Relaxed structures: P63/mmc Ti2GaC(0001) on Imma BaAg2(011)

14 cells of Ti2GaC(0001) on 4 of BaAg2(011), with [1-210] along [11-1]; the film is strained by +2.6% and −2.0% in the plane and +0.0% along its normal. The learned potential PET-MAD placed the film on the substrate, for up to three pairs of terminations. DFT then relaxed up to 6 Å on each side of the interface, with the rest of the substrate held and the rest of the film rigid, and the same atoms of each slab alone.

The interface (32 Ag, 16 Ba, 28 C, 28 Ga and 56 Ti atoms), relaxed in r2SCAN+rVV10:
160
Lattice="2.4748 5.7813 0 -17.3234 5.7813 0 0 0 36" pbc="T T F"
Ba -4.948 2.184 6.507
Ba 0.002 2.184 6.507
Ba -12.372 7.965 6.507
Ba -7.422 7.965 6.507
Ag -14.845 5.672 6.942
Ag -9.895 5.672 6.942
Ag -4.946 5.672 6.942
Ag 0.004 5.672 6.942
Ag -12.37 4.563 7.559
Ag -7.42 4.563 7.559
Ag -2.47 4.563 7.559
Ag -14.844 10.345 7.559
Ag -2.471 2.035 8.866
Ag -14.845 7.817 8.866
Ag -9.896 7.817 8.866
Ag -4.946 7.817 8.866
Ag 0.003 0.983 9.846
Ag -12.371 6.764 9.846
Ag -7.421 6.764 9.846
Ag -2.472 6.764 9.846
Ba -9.901 4.423 9.965
Ba -4.952 4.423 9.965
Ba -0.002 4.423 9.965
Ba -12.376 10.204 9.965
Ag -12.373 5.175 12.146
Ag -14.85 10.964 12.145
Ag -7.414 5.175 12.162
Ag -2.488 5.164 12.163
Ba -2.503 1.803 12.512
Ba -9.905 7.596 12.543
Ba -4.928 7.591 12.528
Ba -14.835 7.617 12.597
Ag -9.865 4.078 13.372
Ag -4.926 4.145 13.45
Ag -0.055 4.06 13.396
Ag -12.363 9.997 13.436
Ba 2.315 5.404 15.35
Ba -12.236 5.301 15.363
Ba -7.472 5.37 15.399
Ba -2.373 5.462 15.422
Ag -12.747 8.873 16.024
Ag -4.904 2.92 16.062
Ag 0.41 3.053 16.097
Ag -7.468 8.818 16.073
Ag -2.215 2.237 16.203
Ag -5.025 7.686 16.205
Ag -14.815 6.944 16.275
Ag -10.1 7.868 16.27
Ti -3.428 1.669 18.541
Ti -0.418 2.082 18.524
Ti -8.188 3.742 18.515
Ti -5.178 4.172 18.527
Ti 0.805 4.999 18.532
Ti -15.946 5.408 18.516
Ti -12.976 5.841 18.543
Ti -9.957 6.216 18.523
Ti -6.918 6.663 18.522
Ti -3.924 7.04 18.547
Ti -14.725 8.337 18.515
Ti -11.707 8.708 18.538
Ti -8.726 9.125 18.536
Ti -2.175 4.538 18.561
C -6.581 3.059 19.644
C -11.365 5.131 19.644
C -8.345 5.537 19.626
C -16.131 7.192 19.641
C -13.129 7.615 19.646
C -7.116 8.432 19.649
C -14.902 10.098 19.639
C -11.888 10.498 19.646
C -1.824 0.987 19.666
C -3.59 3.464 19.66
C -0.575 3.875 19.66
C -5.347 5.95 19.655
C -2.343 6.341 19.667
C -10.119 8.008 19.664
Ti -0.215 0.306 20.803
Ti -4.994 2.36 20.809
Ti -1.99 2.769 20.814
Ti 1.024 3.192 20.8
Ti -9.761 4.439 20.795
Ti -6.763 4.847 20.798
Ti -3.759 5.254 20.816
Ti -0.752 5.664 20.819
Ti -14.539 6.509 20.798
Ti -11.532 6.912 20.804
Ti -8.52 7.316 20.796
Ti -5.518 7.742 20.801
Ti -13.303 9.399 20.798
Ti -10.292 9.807 20.808
Ga -3.375 1.666 22.985
Ga -0.37 2.079 22.985
Ga -8.148 3.731 22.985
Ga -5.143 4.144 22.985
Ga -2.138 4.557 22.985
Ga 0.867 4.97 22.985
Ga -15.926 5.383 22.985
Ga -12.921 5.796 22.985
Ga -9.916 6.209 22.985
Ga -6.911 6.622 22.985
Ga -3.905 7.035 22.985
Ga -14.688 8.274 22.985
Ga -11.683 8.687 22.985
Ga -8.678 9.099 22.985
Ti -0.214 0.299 25.14
Ti -4.986 2.364 25.14
Ti -1.981 2.776 25.14
Ti 1.024 3.189 25.14
Ti -9.759 4.428 25.14
Ti -6.754 4.841 25.14
Ti -3.749 5.254 25.14
Ti -0.744 5.667 25.14
Ti -14.532 6.493 25.14
Ti -11.527 6.906 25.14
Ti -8.522 7.319 25.14
Ti -5.517 7.732 25.14
Ti -13.294 9.384 25.14
Ti -10.289 9.797 25.14
C -1.809 0.99 26.279
C -6.582 3.054 26.279
C -3.577 3.467 26.279
C -0.572 3.88 26.279
C -11.355 5.119 26.279
C -8.349 5.532 26.279
C -5.344 5.945 26.279
C -2.339 6.358 26.279
C -16.127 7.184 26.279
C -13.122 7.597 26.279
C -10.117 8.01 26.279
C -7.112 8.423 26.279
C -14.89 10.074 26.279
C -11.885 10.487 26.279
Ti -3.405 1.68 27.432
Ti -0.4 2.093 27.432
Ti -8.178 3.745 27.432
Ti -5.173 4.158 27.432
Ti -2.168 4.571 27.432
Ti 0.837 4.984 27.432
Ti -15.956 5.397 27.432
Ti -12.951 5.81 27.432
Ti -9.946 6.223 27.432
Ti -6.941 6.636 27.432
Ti -3.935 7.049 27.432
Ti -14.718 8.288 27.432
Ti -11.713 8.7 27.432
Ti -8.708 9.114 27.432
Ga -0.236 0.313 29.557
Ga -5.008 2.378 29.557
Ga -2.003 2.791 29.557
Ga 1.002 3.204 29.557
Ga -9.781 4.442 29.557
Ga -6.776 4.855 29.557
Ga -3.771 5.268 29.557
Ga -0.766 5.681 29.557
Ga -14.554 6.507 29.557
Ga -11.549 6.92 29.557
Ga -8.544 7.333 29.557
Ga -5.539 7.746 29.557
Ga -13.316 9.398 29.557
Ga -10.312 9.811 29.557

The strained slab of P63/mmc Ti2GaC(0001) alone (28 C, 28 Ga and 56 Ti atoms), relaxed in r2SCAN+rVV10:
112
Lattice="2.4748 5.7813 0 -17.3234 5.7813 0 0 0 25.6" pbc="T T F"
Ti -3.406 1.692 7.285
Ti -0.401 2.106 7.285
Ti -8.179 3.757 7.285
Ti -5.174 4.17 7.285
Ti -2.169 4.583 7.285
Ti 0.836 4.996 7.285
Ti -15.957 5.408 7.285
Ti -12.952 5.821 7.285
Ti -9.947 6.234 7.285
Ti -6.941 6.648 7.285
Ti -3.937 7.061 7.285
Ti -14.719 8.3 7.285
Ti -11.715 8.713 7.285
Ti -8.709 9.126 7.285
C -1.808 1 8.398
C -6.581 3.065 8.397
C -3.576 3.477 8.397
C -0.571 3.89 8.398
C -11.354 5.129 8.398
C -8.349 5.542 8.397
C -5.344 5.955 8.398
C -2.339 6.368 8.397
C -16.127 7.194 8.397
C -13.122 7.607 8.397
C -10.117 8.02 8.397
C -7.112 8.433 8.397
C -14.89 10.085 8.398
C -11.884 10.498 8.398
Ti -0.213 0.309 9.562
Ti -4.986 2.374 9.562
Ti -1.981 2.787 9.562
Ti 1.024 3.2 9.562
Ti -9.759 4.439 9.562
Ti -6.754 4.852 9.562
Ti -3.749 5.265 9.562
Ti -0.744 5.678 9.562
Ti -14.532 6.504 9.562
Ti -11.527 6.917 9.562
Ti -8.521 7.33 9.562
Ti -5.516 7.743 9.562
Ti -13.294 9.394 9.562
Ti -10.289 9.807 9.562
Ga -3.368 1.673 11.736
Ga -0.363 2.086 11.736
Ga -8.141 3.738 11.736
Ga -5.136 4.151 11.736
Ga -2.131 4.564 11.736
Ga 0.874 4.977 11.736
Ga -15.919 5.39 11.736
Ga -12.914 5.803 11.736
Ga -9.909 6.216 11.736
Ga -6.904 6.629 11.736
Ga -3.898 7.042 11.736
Ga -14.681 8.28 11.736
Ga -11.676 8.694 11.736
Ga -8.671 9.106 11.736
Ti -0.206 0.306 13.89
Ti -4.979 2.37 13.89
Ti -1.974 2.783 13.89
Ti 1.031 3.196 13.89
Ti -9.752 4.435 13.89
Ti -6.747 4.848 13.89
Ti -3.742 5.261 13.89
Ti -0.737 5.674 13.89
Ti -14.525 6.5 13.89
Ti -11.52 6.913 13.89
Ti -8.515 7.326 13.89
Ti -5.509 7.739 13.89
Ti -13.287 9.391 13.89
Ti -10.282 9.804 13.89
C -1.802 0.996 15.03
C -6.575 3.061 15.03
C -3.57 3.474 15.03
C -0.565 3.887 15.03
C -11.348 5.126 15.03
C -8.342 5.539 15.03
C -5.337 5.952 15.03
C -2.332 6.365 15.03
C -16.12 7.191 15.03
C -13.115 7.604 15.03
C -10.11 8.017 15.03
C -7.105 8.43 15.03
C -14.883 10.081 15.03
C -11.878 10.494 15.03
Ti -3.398 1.687 16.183
Ti -0.393 2.1 16.183
Ti -8.171 3.752 16.183
Ti -5.166 4.165 16.183
Ti -2.161 4.578 16.183
Ti 0.844 4.991 16.183
Ti -15.949 5.404 16.183
Ti -12.944 5.817 16.183
Ti -9.939 6.23 16.183
Ti -6.933 6.643 16.183
Ti -3.928 7.056 16.183
Ti -14.711 8.294 16.183
Ti -11.706 8.707 16.183
Ti -8.701 9.12 16.183
Ga -0.228 0.32 18.307
Ga -5.001 2.385 18.307
Ga -1.996 2.798 18.307
Ga 1.009 3.211 18.307
Ga -9.774 4.449 18.307
Ga -6.769 4.862 18.307
Ga -3.764 5.275 18.307
Ga -0.759 5.688 18.307
Ga -14.547 6.514 18.307
Ga -11.542 6.927 18.307
Ga -8.537 7.34 18.307
Ga -5.532 7.753 18.307
Ga -13.309 9.405 18.307
Ga -10.304 9.818 18.307

The interface (32 Ag, 16 Ba, 28 C, 28 Ga and 56 Ti atoms), relaxed in r2SCAN+rVV10:
160
Lattice="2.4748 5.7813 0 -17.3234 5.7813 0 0 0 35.84" pbc="T T F"
Ba -4.948 2.184 6.534
Ba 0.002 2.184 6.534
Ba -12.372 7.965 6.534
Ba -7.422 7.965 6.534
Ag -14.845 5.672 6.97
Ag -9.895 5.672 6.97
Ag -4.946 5.672 6.97
Ag 0.004 5.672 6.97
Ag -12.37 4.563 7.586
Ag -7.42 4.563 7.586
Ag -2.47 4.563 7.586
Ag -14.844 10.345 7.586
Ag -2.471 2.035 8.893
Ag -14.845 7.817 8.893
Ag -9.896 7.817 8.893
Ag -4.946 7.817 8.893
Ag 0.003 0.983 9.873
Ag -12.371 6.764 9.873
Ag -7.421 6.764 9.873
Ag -2.472 6.764 9.873
Ba -9.901 4.423 9.992
Ba -4.952 4.423 9.992
Ba -0.002 4.423 9.992
Ba -12.376 10.204 9.992
Ag -7.445 5.144 12.216
Ag -2.48 5.182 12.171
Ag -14.909 10.966 12.233
Ag -12.384 5.43 12.431
Ba -9.691 7.674 12.505
Ba -2.474 1.801 12.626
Ba -15.011 7.587 12.591
Ba -5.003 7.579 12.698
Ag -12.449 9.917 13.188
Ag -4.952 4.125 13.338
Ag 0.018 4.179 13.411
Ag -9.998 4.391 13.608
Ag -12.259 7.46 14.548
Ba -2.44 5.07 15.441
Ba -7.354 5.038 15.541
Ba -14.761 10.821 15.712
Ag -4.883 2.675 15.775
Ag 0.125 2.706 15.825
Ba -12.945 4.379 15.79
Ag -7.617 8.4 15.88
Ag -2.43 1.641 16.189
Ag -10.12 6.821 16.221
Ag -14.392 7.353 16.23
Ag -4.955 7.514 16.195
Ga -12.169 6.834 18.108
Ga -5.758 3.411 18.228
Ga -0.128 4.453 18.154
Ga -10.314 4.988 18.153
Ga -4.515 5.916 18.198
Ga -16.01 7.872 18.189
Ga -13.59 8.994 18.247
Ga -1.097 1.158 18.328
Ga -14.804 5.501 18.3
Ga -1.696 6.881 18.282
Ga -9.128 8.362 18.251
Ga -6.241 8.478 18.273
Ga -2.818 3.574 18.351
Ga -7.847 6.091 18.492
Ti -1.136 3.086 20.447
Ti -11.899 4.355 20.386
Ti -5.927 5.16 20.439
Ti -2.902 5.538 20.419
Ti -16.679 6.414 20.413
Ti -13.705 6.854 20.417
Ti -10.629 7.205 20.398
Ti -4.655 8.014 20.437
Ti -15.457 9.319 20.419
Ti -4.157 2.675 20.493
Ti -8.901 4.718 20.479
Ti 0.084 5.995 20.462
Ti -7.661 7.654 20.524
Ti -12.442 9.73 20.483
C -12.087 6.137 21.548
C -10.833 9.011 21.532
C -2.547 1.992 21.619
C 0.474 2.411 21.583
C -10.335 3.66 21.609
C -7.311 4.034 21.594
C -4.322 4.466 21.603
C -1.316 4.868 21.598
C 1.698 5.307 21.57
C -15.094 5.726 21.615
C -9.082 6.524 21.618
C -6.072 6.935 21.618
C -3.08 7.333 21.602
C -13.86 8.621 21.596
Ti -0.937 1.302 22.725
Ti -8.721 2.95 22.746
Ti -5.728 3.354 22.739
Ti -2.719 3.777 22.743
Ti 0.294 4.189 22.723
Ti -13.483 5.03 22.7
Ti -10.507 5.441 22.719
Ti -4.482 6.242 22.734
Ti -1.482 6.651 22.74
Ti -15.257 7.506 22.719
Ti -12.25 7.912 22.698
Ti -9.269 8.328 22.729
Ti -14.031 10.4 22.721
Ti -7.488 5.83 22.752
Ga -4.103 2.663 24.916
Ga -1.098 3.076 24.916
Ga -11.881 4.315 24.916
Ga -8.875 4.728 24.916
Ga -5.87 5.141 24.916
Ga -2.865 5.554 24.916
Ga 0.14 5.967 24.916
Ga -16.653 6.38 24.916
Ga -13.648 6.793 24.916
Ga -10.643 7.206 24.916
Ga -7.638 7.619 24.916
Ga -4.633 8.032 24.916
Ga -15.416 9.27 24.916
Ga -12.411 9.683 24.916
Ti -0.941 1.295 27.075
Ti -8.719 2.946 27.075
Ti -5.714 3.359 27.075
Ti -2.708 3.772 27.075
Ti 0.297 4.185 27.075
Ti -13.491 5.011 27.075
Ti -10.486 5.424 27.075
Ti -7.481 5.837 27.075
Ti -4.476 6.25 27.075
Ti -1.471 6.663 27.075
Ti -15.259 7.489 27.075
Ti -12.254 7.902 27.075
Ti -9.249 8.315 27.075
Ti -14.022 10.38 27.075
C -2.538 1.987 28.216
C 0.467 2.4 28.216
C -10.316 3.639 28.216
C -7.311 4.052 28.216
C -4.306 4.465 28.216
C -1.301 4.878 28.216
C 1.704 5.291 28.216
C -15.089 5.704 28.216
C -12.084 6.117 28.216
C -9.078 6.53 28.216
C -6.073 6.943 28.216
C -3.068 7.356 28.216
C -13.851 8.595 28.216
C -10.846 9.008 28.216
Ti -4.131 2.677 29.353
Ti -1.126 3.09 29.353
Ti -11.909 4.329 29.353
Ti -8.904 4.742 29.353
Ti -5.898 5.155 29.353
Ti -2.893 5.567 29.353
Ti 0.112 5.981 29.353
Ti -16.681 6.393 29.353
Ti -13.676 6.806 29.353
Ti -10.671 7.219 29.353
Ti -7.666 7.632 29.353
Ti -4.661 8.045 29.353
Ti -15.444 9.284 29.353
Ti -12.439 9.697 29.353

The strained slab of P63/mmc Ti2GaC(0001) alone (28 C, 28 Ga and 56 Ti atoms), relaxed in r2SCAN+rVV10:
112
Lattice="2.4748 5.7813 0 -17.3234 5.7813 0 0 0 25.6" pbc="T T F"
Ga -0.964 1.33 7.257
Ga -5.751 3.42 7.261
Ga -2.755 3.721 7.258
Ga 0.259 4.223 7.261
Ga -13.496 5.059 7.26
Ga -10.506 5.386 7.254
Ga -7.54 5.857 7.258
Ga -4.499 6.286 7.258
Ga -1.528 6.659 7.259
Ga -15.292 7.464 7.259
Ga -12.303 7.919 7.257
Ga -9.312 8.337 7.258
Ga -6.269 8.697 7.256
Ga -14.071 10.381 7.254
Ti -4.161 2.678 9.396
Ti -1.153 3.092 9.398
Ti -11.937 4.332 9.4
Ti -8.93 4.74 9.393
Ti -5.927 5.162 9.394
Ti -2.92 5.565 9.39
Ti 0.085 5.986 9.395
Ti -16.71 6.395 9.397
Ti -13.705 6.811 9.401
Ti -10.702 7.217 9.39
Ti -7.696 7.638 9.394
Ti -4.686 8.048 9.396
Ti -15.472 9.284 9.393
Ti -12.465 9.703 9.39
C -2.564 1.99 10.558
C 0.442 2.402 10.557
C -10.341 3.641 10.558
C -7.335 4.055 10.556
C -4.332 4.467 10.554
C -1.326 4.88 10.555
C 1.679 5.292 10.556
C -15.114 5.706 10.557
C -12.109 6.119 10.559
C -9.105 6.531 10.553
C -6.099 6.947 10.556
C -3.094 7.356 10.556
C -13.876 8.598 10.556
C -10.872 9.008 10.554
Ti -0.967 1.298 11.686
Ti -8.744 2.95 11.685
Ti -5.739 3.363 11.685
Ti -2.734 3.776 11.685
Ti 0.271 4.189 11.685
Ti -13.517 5.013 11.686
Ti -10.511 5.427 11.685
Ti -7.507 5.841 11.684
Ti -4.502 6.253 11.684
Ti -1.497 6.666 11.685
Ti -15.285 7.493 11.686
Ti -12.279 7.906 11.684
Ti -9.276 8.316 11.684
Ti -14.047 10.382 11.684
Ga -4.126 2.663 13.874
Ga -1.121 3.076 13.874
Ga -11.904 4.314 13.874
Ga -8.898 4.727 13.874
Ga -5.893 5.14 13.874
Ga -2.888 5.553 13.874
Ga 0.117 5.966 13.874
Ga -16.676 6.379 13.874
Ga -13.671 6.792 13.874
Ga -10.666 7.205 13.874
Ga -7.661 7.618 13.874
Ga -4.656 8.031 13.874
Ga -15.439 9.27 13.874
Ga -12.434 9.683 13.874
Ti -0.964 1.294 16.033
Ti -8.742 2.946 16.033
Ti -5.737 3.359 16.033
Ti -2.731 3.772 16.033
Ti 0.274 4.185 16.033
Ti -13.514 5.011 16.033
Ti -10.509 5.424 16.033
Ti -7.504 5.837 16.033
Ti -4.499 6.25 16.033
Ti -1.494 6.662 16.033
Ti -15.282 7.488 16.033
Ti -12.277 7.901 16.033
Ti -9.272 8.314 16.033
Ti -14.045 10.379 16.033
C -2.561 1.987 17.175
C 0.444 2.4 17.175
C -10.339 3.639 17.175
C -7.334 4.051 17.175
C -4.329 4.465 17.175
C -1.324 4.877 17.175
C 1.681 5.29 17.175
C -15.112 5.703 17.175
C -12.107 6.116 17.175
C -9.101 6.529 17.175
C -6.096 6.942 17.175
C -3.091 7.355 17.175
C -13.874 8.594 17.175
C -10.869 9.007 17.175
Ti -4.154 2.676 18.311
Ti -1.149 3.089 18.311
Ti -11.932 4.328 18.311
Ti -8.927 4.741 18.311
Ti -5.921 5.154 18.311
Ti -2.916 5.567 18.311
Ti 0.089 5.98 18.311
Ti -16.704 6.393 18.311
Ti -13.699 6.806 18.311
Ti -10.694 7.219 18.311
Ti -7.689 7.632 18.311
Ti -4.684 8.045 18.311
Ti -15.467 9.284 18.311
Ti -12.462 9.696 18.311
